Relaxed structures: amorphous Si47B27Al26 oxide

A learned potential made each cell by melting and quenching, and DFT then relaxed it at 0 K.

A cell of the glass, with its volume free (Al10B10O64Si17), relaxed in r2SCAN+rVV10:
101
Lattice="11.0935 0 0 0 11.0935 0 0 0 11.0935" pbc="T T T"
B 6.903 9.568 0.202
Si 2.225 10.209 0.247
O 8.023 2.292 0.263
O 1.429 0.508 0.516
Si 9.133 8.233 0.529
O 0.782 2.979 0.564
Al 6.6 6.799 0.613
O 3.615 5.259 0.678
O 6.012 8.525 0.667
O 8.149 9.549 0.737
O 3.74 10.269 0.713
O 8.282 6.888 0.782
O 1.46 9.002 0.992
O 3.923 2.444 1.272
O 10.05 0.633 1.596
Al 8.903 1.872 1.628
Al 4.577 9.088 1.624
O 10.198 8.295 1.738
O 3.728 7.619 1.841
O 5.803 5.971 1.994
Si 4.12 6.112 1.953
Si 0.534 3.009 2.157
Si 0.481 8.907 2.254
B 0.04 0.491 2.407
O 9.977 3.293 2.385
Si 4.586 2.371 2.733
O 0.737 1.591 2.9
O 5.82 3.372 2.897
O 1.316 4.167 2.923
O 0.366 10.379 2.923
O 5.112 0.899 3.129
O 5.21 9.617 3.129
O 3.622 5.375 3.27
Al 6.433 4.891 3.389
O 8.401 1.822 3.465
O 1.061 8.048 3.493
O 8.135 4.6 3.562
B 5.543 10.806 3.598
O 3.426 2.807 3.829
Si 9.064 3.375 3.822
Si 2.657 4.215 3.843
O 6.558 10.807 4.609
Al 8.058 0.663 4.791
O 6.033 5.614 4.873
Si 1.233 8.609 5.005
O 2.43 9.731 5.045
O 9.833 3.221 5.221
O 2.263 4.737 5.307
O 10.965 9.307 5.546
O 8.729 10.15 5.468
O 1.48 7.243 5.844
O 6.298 8.082 5.836
O 3.629 0.557 5.907
Al 7.018 9.592 5.911
Si 5.617 6.63 6.005
O 3.995 6.756 5.983
Si 2.558 6.087 6.136
B 9.739 9.322 6.106
B 2.735 10.627 6.051
O 7.745 1.632 6.169
B 9.689 3.278 6.616
B 3.972 1.628 6.752
O 3.117 2.586 7.137
O 5.289 1.715 7.176
O 9.073 4.385 7.163
O 9.307 8.604 7.156
O 2.151 10.405 7.273
Si 6.784 1.175 7.376
O 10.232 2.301 7.395
O 6.703 10.584 7.382
O 5.974 6.039 7.5
O 2.313 5.506 7.681
O 2.406 7.96 8.296
Al 2.481 3.61 8.361
B 8.535 4.753 8.359
B 11.081 2.491 8.472
O 0.761 3.597 8.514
O 0.034 6.691 8.453
Si 2.788 9.518 8.466
O 4.365 9.669 8.5
O 8.363 6.176 8.555
Al 9.65 7.582 8.56
Si 1.585 6.648 8.704
O 7.427 1.546 8.793
Si 6.715 6.657 8.79
O 6.88 8.239 8.766
Al 6.024 9.74 8.855
O 8.05 3.976 9.339
O 0.083 1.556 9.487
O 3.476 4.341 9.701
O 2.024 10.02 9.768
O 2.663 2.117 9.891
Si 7.275 2.657 9.975
O 9.682 8.296 10.122
O 5.722 2.891 10.198
O 6.116 6.138 10.178
O 2.069 6.213 10.202
O 6.458 10.433 10.381
B 3.047 5.344 10.54
Si 1.242 1.772 10.622
Al 4.099 2.877 10.711

A cell of the glass, with its volume free (Al10B10O66Si18), relaxed in r2SCAN+rVV10:
104
Lattice="11.2571 0 0 0 11.2571 0 0 0 11.2571" pbc="T T T"
O 0.116 7.199 0.126
Si 5.139 2.506 0.226
O 2.616 7.909 0.501
O 2.428 10.767 0.516
O 8.523 3.6 0.577
O 7.326 9.133 0.751
O 8.346 0.338 0.861
O 7.571 6.514 0.889
Al 0.736 10.236 0.914
O 5.822 1.313 1.049
Al 3.565 9.268 1.002
O 11.014 0.417 1.107
Si 10.054 3.42 1.08
O 4.679 3.674 1.265
Si 1.252 7.532 1.263
Si 7.674 7.884 1.738
O 10.621 4.756 1.754
O 0.782 8.924 1.997
B 8.189 11.164 2.126
O 10.09 2.271 2.237
B 10.841 1.143 2.307
O 1.379 6.301 2.299
O 9.168 8.058 2.33
Si 5.897 1.19 2.667
O 3.779 9.106 2.71
O 9.182 10.397 2.716
Si 5.091 3.925 2.838
Si 0.512 5.056 2.857
O 6.596 7.862 2.914
O 7.179 0.258 2.978
O 1.43 3.721 3.077
O 5.83 5.32 3.084
B 9.521 9.144 3.087
O 4.533 0.592 3.225
O 6.089 2.709 3.257
O 0.175 0.685 3.408
B 2.541 3.229 3.718
O 3.722 3.901 3.695
Si 6.138 6.663 3.923
O 11.042 5.384 4.244
Si 3.915 8.62 4.212
O 2.469 2.001 4.349
O 10.145 8.948 4.273
O 4.732 7.258 4.483
Al 3.843 0.449 4.788
Al 1.067 1.051 4.801
O 7.331 6.451 4.97
O 2.487 8.414 4.999
O 4.622 9.884 5.102
O 2.177 10.97 5.211
Si 11.082 4.998 5.814
Si 10.116 9.489 5.771
Si 1.929 9.529 6.009
O 9.665 11.024 5.961
O 4.572 1.278 6.114
O 0.961 3.91 6.099
O 9.625 4.32 6.235
O 0.119 1.377 6.297
O 0.368 9.378 6.348
Al 7.653 7.297 6.439
Al 5.694 9.578 6.483
B 10.086 0.897 6.598
O 9.191 8.402 6.601
O 0.058 6.334 6.652
B 3.909 2.186 6.928
B 8.545 4.776 6.921
O 6.208 8.031 6.883
O 7.022 10.63 6.912
O 7.406 4.084 7.104
O 2.615 1.943 7.271
Al 1.078 2.677 7.285
O 4.619 3.252 7.411
O 8.64 6.139 7.425
O 2.75 9.61 7.395
O 9.317 1.596 7.46
Al 6.274 2.927 7.617
Al 10.186 7.194 7.561
O 4.875 10.37 7.994
B 3.504 10.356 8.244
Si 6.43 11.113 8.316
O 6.452 1.428 8.452
B 9.203 1.756 8.826
O 0.359 2.915 8.828
O 10.988 8.017 8.837
O 8.568 2.892 9.279
O 2.979 11.007 9.283
O 9.687 0.792 9.633
O 6.906 10.335 9.664
O 7.676 5.243 9.903
O 6.448 7.7 10.047
B 0.485 2.485 10.091
O 9.001 7.572 10.265
O 1.332 1.441 10.43
Si 7.762 3.703 10.416
Si 10.529 8.1 10.355
O 6.215 3.185 10.461
Si 7.65 6.716 10.536
Si 2.723 0.672 10.566
Si 6.329 9.211 10.705
O 3.876 1.784 10.752
O 10.662 9.692 10.939
O 11.001 3.038 11.099
Al 9.698 11.254 11.131
O 4.861 9.582 11.18

A cell of the glass, with its volume free (Al10B10O66Si18), relaxed in r2SCAN+rVV10:
104
Lattice="11.263 0 0 0 11.263 0 0 0 11.263" pbc="T T T"
Si 3.335 1.264 0.059
O 3.811 2.783 0.259
O 4.006 7.043 0.347
O 10.094 4.351 0.446
B 9.174 5.335 0.359
O 6.466 0.885 0.538
B 0.859 1.116 0.549
O 11.179 7.741 0.47
O 5.677 4.368 0.722
O 4.087 9.543 0.862
O 0.649 2.374 0.983
O 0.228 0.042 1.106
O 6.255 7.043 1.07
O 9.013 0.801 1.21
Al 0.137 3.895 1.444
B 4.933 7.052 1.373
O 9.135 6.195 1.511
O 3.414 0.783 1.65
Si 7.535 1.14 1.736
Al 10.805 6.935 1.894
Si 10.17 0.001 2.037
O 7.463 2.746 2.01
O 0.77 5.565 2.014
Si 6.198 3.75 2.119
Al 7.533 6.698 2.166
O 9.668 9.772 2.279
Al 3.762 10.389 2.278
O 4.491 7.098 2.697
O 4.993 3.043 2.873
O 6.861 5.1 2.94
O 7.23 0.219 3.045
B 1.579 5.023 3.039
Al 3.977 1.705 3.108
O 1.003 3.739 3.222
O 7.924 7.972 3.21
O 2.567 9.736 3.278
O 10.433 0.812 3.413
O 10.538 7.644 3.427
O 4.773 0.092 3.518
Si 9.324 8.722 3.495
O 2.687 5.429 3.612
O 2.57 2.081 4.01
B 1.395 2.661 4.121
Si 3.904 6.483 4.077
Si 6.225 11.177 4.322
B 2.308 10.078 4.539
Si 6.584 4.997 4.645
O 5.147 5.691 4.775
O 9.175 9.578 4.832
Si 10.359 1.431 4.893
O 0.98 10.398 4.865
O 0.436 2.338 5.025
O 6.602 3.484 4.989
O 6.336 9.704 5.045
O 8.992 2.08 5.23
O 3.306 7.422 5.189
O 7.852 5.72 5.339
O 6.406 0.919 5.514
O 3.222 10.206 5.556
Al 7.409 2.276 5.917
O 10.663 0.269 6.111
B 0.75 11.022 6.055
Al 9.664 10.021 6.372
Si 6.78 9.266 6.536
O 7.55 7.872 6.597
Si 8.195 6.395 6.772
O 1.06 6.891 6.762
Al 2.718 7.405 6.841
B 2.601 10.09 6.81
O 9.746 6.508 7.139
O 1.606 11.081 7.074
O 8.016 10.339 7.172
O 10.632 8.967 7.257
O 4.965 4.121 7.461
O 2.7 9.008 7.542
O 7.512 2.64 7.585
Si 11.052 7.423 7.553
O 5.646 9.324 7.668
O 3.693 6.461 7.949
O 7.47 5.529 7.975
Al 6.53 3.851 8.216
Si 4.271 5.12 8.502
Si 8.166 10.824 8.785
O 9.702 0.162 8.869
B 5.569 8.629 8.893
O 0.073 7.342 9.164
O 6.846 0.304 9.251
O 6.577 7.821 9.276
O 5.7 5.129 9.602
Al 7.096 6.254 9.645
B 9.995 10.226 9.603
O 4.499 8.893 9.661
O 8.729 9.59 9.732
O 3.518 4.384 9.753
O 5.865 2.726 9.878
O 11.169 9.814 10.038
O 4.398 0.582 10.3
Si 5.925 1.112 10.291
Si 0.513 8.324 10.38
O 2.101 8.525 10.547
O 8.305 5.562 10.638
Si 4.792 3.84 10.691
O 1.846 0.893 10.869
Si 3.645 8.51 10.968

A cell of the glass, with its volume free (Al9B11O64Si17), relaxed in r2SCAN+rVV10:
101
Lattice="11.4417 0 0 0 11.4417 0 0 0 11.4417" pbc="T T T"
O 2.955 7.141 0.038
O 6.356 4.178 0.088
O 5.685 6.943 0.082
O 1.11 8.894 0.186
Al 0.743 4.436 0.481
O 0.513 6.186 0.485
O 8.466 2.352 0.732
Si 1.505 7.418 0.662
O 3.931 2.922 0.784
O 3.443 10.11 0.829
Si 10.044 2.148 0.901
Al 6.35 5.641 1.037
O 10.877 3.52 1.064
O 4.458 5.394 1.519
Si 3.597 4.006 1.887
O 2.003 4.576 1.875
O 10.317 1.147 2.148
O 7.6 5.817 2.119
B 3.442 10.138 2.199
O 1.792 7.504 2.363
O 8.864 7.79 2.483
O 11.196 9.056 2.821
B 8.28 6.622 2.944
O 2.229 10.032 2.853
O 4.605 10.239 2.873
Al 1.497 5.843 3.047
O 8.975 10.392 3.036
Si 1.251 8.864 3.348
Si 9.652 8.942 3.307
Si 9.618 0.413 3.386
O 3.81 3.561 3.425
O 8.529 1.41 4.039
O 0.114 6.099 3.985
O 6.15 0.403 4.193
O 8.345 6.276 4.277
Si 5.204 10.55 4.351
O 10.774 0.059 4.459
O 2.518 5.537 4.549
Si 3.14 4.021 4.838
O 6.107 9.251 4.808
O 1.411 8.547 4.894
O 9.633 8.498 4.883
Si 7.283 1.185 5.043
O 1.773 3.197 5.178
Al 0.958 6.091 5.512
Si 8.899 7.183 5.493
O 4.107 10.834 5.464
O 6.738 2.549 5.662
B 0.534 3.319 5.72
Si 11.375 0.684 5.81
O 11.13 2.306 5.765
O 1.424 0.167 5.937
O 4.141 3.835 6.039
O 7.808 0.206 6.243
O 0.118 4.583 6.218
Si 6.312 8.621 6.282
O 9.907 6.256 6.377
O 7.635 7.687 6.365
Al 2.889 11.082 6.614
Al 5.65 3.349 6.692
O 5.002 7.764 6.712
Al 1.194 8.559 6.66
B 10.342 5.064 6.857
O 1.328 6.887 6.952
O 10.505 0.329 7.107
O 11.207 9.224 7.343
O 2.6 9.465 7.424
O 6.427 9.787 7.427
Si 7.566 10.918 7.65
O 6.254 4.51 7.76
O 3.229 0.732 7.919
O 9.858 4.349 7.869
O 5.201 2.014 7.992
B 4.916 7.431 8.047
Si 10.467 10.448 8.028
B 6.711 5.639 8.338
O 8.872 10.218 8.273
B 3.839 1.744 8.438
O 5.874 6.685 8.636
O 7.017 0.588 8.734
B 8.773 4.52 8.742
O 8.036 5.693 8.705
B 3.107 9.059 8.678
O 3.934 7.989 8.841
B 6.163 1.575 8.964
O 1.164 1.743 9.367
O 11.217 10.849 9.408
O 3.411 2.582 9.484
O 8.521 3.531 9.6
O 2.739 9.791 9.753
B 1.987 2.706 9.863
O 6.065 2.224 10.162
Si 0.328 0.65 10.257
O 4.121 5.038 10.32
O 1.627 3.72 10.63
Al 4.766 3.464 10.759
Al 7.556 3.061 10.939
O 10.579 1.373 11.016
Si 2.189 10.072 11.24
O 1.429 0.046 11.299
Si 4.263 6.248 11.341

A cell of the glass, with its volume free (Al9B9O61Si17), relaxed in r2SCAN+rVV10:
96
Lattice="10.7466 0 0 0 10.7466 0 0 0 10.7466" pbc="T T T"
B 0.772 10.408 0.029
O 1.733 6.889 0.117
O 1.32 9.17 0.13
Si 6.571 3.492 0.179
O 9.101 2.035 0.311
O 0.182 4.896 0.262
O 3.523 1.583 0.489
B 5.514 7.359 0.641
Si 1.44 4.007 0.809
B 1.737 8.087 0.758
O 10.729 0.141 1.026
O 4.593 6.596 1.25
O 6.272 8.298 1.308
Si 10.261 1.635 1.367
O 0.754 2.658 1.392
O 5.223 10.711 1.513
O 7.007 3.487 1.715
Si 3.847 0.742 1.811
O 2.355 4.78 1.869
Al 3.179 6.274 2.128
O 2.261 7.981 2.071
O 2.65 10.432 2.06
Si 5.807 9.443 2.329
O 9.65 1.574 2.887
O 7.839 5.781 2.886
O 7.175 9.99 3.033
O 0.443 9.552 3.122
O 3.966 1.582 3.215
Al 7.677 4.105 3.179
Si 2.102 9.388 3.197
O 4.684 8.935 3.384
O 9.111 7.983 3.56
O 9.523 3.768 3.76
B 9.757 2.416 3.946
O 3.609 6.423 3.918
O 0.914 6.02 4.147
Si 8.07 6.802 4.093
Si 9.997 9.156 4.097
B 7.462 10.381 4.271
Si 3.044 1.409 4.538
Al 4.981 7.649 4.548
O 2.464 10.579 4.532
O 1.79 2.388 4.553
O 6.676 7.42 4.557
O 2.119 8.343 4.582
O 8.843 10.34 4.629
O 6.975 3.528 4.676
Al 10.29 5.125 4.803
Si 2.201 6.685 4.791
O 6.577 0.061 5.188
O 10.011 1.9 5.219
O 8.948 6.098 5.247
O 10.695 9.357 5.602
Al 9.98 0.263 5.949
O 3.82 1.494 5.989
Al 0.876 2.575 6.042
Al 1.716 9.738 5.966
O 0.271 4.279 6.097
Si 6.647 3.344 6.228
O 4.528 7.981 6.158
O 2.438 6.476 6.376
B 6.782 0.492 6.488
O 0.975 0.64 6.62
O 5.087 3.655 6.596
O 6.891 1.802 6.754
O 2.431 3.467 6.987
Si 3.863 2.728 7.087
Si 3.33 7.66 7.168
O 7.568 4.201 7.252
O 2.368 8.948 7.33
O 7.012 10.309 7.473
O 9.484 0.256 7.667
Al 1.012 4.314 7.71
O 0.264 2.705 7.952
O 5.852 5.897 8.162
Al 0.313 1.037 8.28
Si 7.308 5.23 8.472
O 8.492 6.316 8.451
Si 8.273 10.173 8.478
O 4.011 2.25 8.644
O 0.889 5.729 8.613
O 3.887 7.158 8.604
O 8.668 8.649 8.636
B 5.152 6.761 8.949
B 9.035 7.4 9.048
O 0.977 0.364 9.648
O 8.234 0.125 9.916
O 7.326 4.547 9.947
O 10.006 7.265 10.006
Si 0.47 6.191 10.073
O 5.782 7.258 10.052
Si 3.743 2.777 10.169
O 2.346 3.626 10.218
O 6.867 1.996 10.297
B 8.057 1.384 10.436
O 4.97 3.696 10.682

A cell of the glass, with its volume free (Al10B10O64Si17), relaxed in r2SCAN+rVV10:
101
Lattice="11.4439 0 0 0 11.4439 0 0 0 11.4439" pbc="T T T"
O 3.85 0.761 0.134
O 9.264 8.957 0.313
Si 11.217 6.247 0.503
Si 2.72 6.602 0.567
O 10.685 4.736 0.783
O 3.679 5.354 0.822
B 1.256 10.694 0.906
O 0.668 0.496 1.018
B 11.408 3.59 1.044
Al 2.96 3.77 0.952
O 4.693 9.14 1.071
O 10.69 2.413 1.164
O 1.294 3.58 1.225
O 6.973 9.556 1.231
B 11.091 1.2 1.614
Si 8.411 8.989 1.676
Al 4.096 1.073 1.783
O 11.148 7.199 1.803
B 5.771 9.437 1.876
O 1.249 9.797 1.97
O 3.779 2.765 2.142
O 2.435 7.2 2.117
O 5.735 0.856 2.271
O 8.232 7.593 2.431
O 7.102 2.821 2.547
O 10.445 0.662 2.7
B 6.834 1.474 2.681
Al 0.771 8.11 2.783
O 9.116 9.961 2.759
O 3.209 11.418 2.852
O 7.963 5.23 3.122
O 5.616 9.601 3.2
O 7.781 0.739 3.382
Si 9.172 11.427 3.391
Si 2.892 6.397 3.546
Si 8.006 3.704 3.573
O 2.95 4.818 3.615
Al 1.738 10.542 3.594
O 9.513 3.16 3.842
Si 8.162 6.703 3.773
Al 3.601 3.223 3.883
Al 4.379 10.554 3.908
O 4.185 7.095 4.105
O 0.335 9.263 4.077
O 1.444 6.938 4.206
O 2.505 2.079 4.507
O 9.588 6.806 4.583
O 2.97 9.678 4.561
O 0.821 0.133 4.814
O 6.988 7.126 4.778
O 4.951 2.933 4.949
O 9.486 11.24 5.021
O 7.389 3.648 5.08
O 4.985 0.073 5.211
O 0.184 2.751 5.292
Al 5.367 7.092 5.337
Al 11.033 10.269 5.259
Si 1.317 1.625 5.416
Si 10.106 3.251 5.379
B 10.339 6.075 5.462
B 1.181 7.108 5.624
O 10.022 4.801 5.826
Si 6.238 2.87 5.858
B 5.997 0.072 6.036
O 11.441 6.641 6.055
O 6.841 1.241 6.192
O 4.886 8.678 6.249
Al 3.067 9.077 6.211
O 9.342 2.3 6.407
O 2.143 7.632 6.38
Al 8.71 0.731 6.498
O 5.039 5.842 6.492
O 10.906 9.572 6.789
O 6.445 10.47 6.812
O 1.671 1.348 6.966
B 5.955 9.198 7
O 6.087 3.541 7.337
O 2.578 10.3 7.291
Si 5.502 5.005 7.741
O 9.208 11.256 7.849
O 6.574 8.382 7.865
Si 1.824 0.087 7.987
Si 10.49 10.31 8.165
O 0.355 11.186 8.591
O 4.154 4.58 8.675
O 6.435 5.867 8.74
O 2.736 0.606 9.224
Si 6.739 7.416 9.157
O 10.197 9.247 9.347
B 3.711 3.937 9.673
O 8.224 7.549 9.688
O 4.211 10.023 10.06
O 5.741 7.898 10.315
Si 9.542 8.188 10.356
Si 3.19 11.22 10.526
O 3.253 3.318 10.648
O 10.445 6.905 10.695
O 3.265 7.7 10.988
Si 4.518 8.717 10.959
O 1.943 10.408 11.224
O 1.309 6.13 11.424
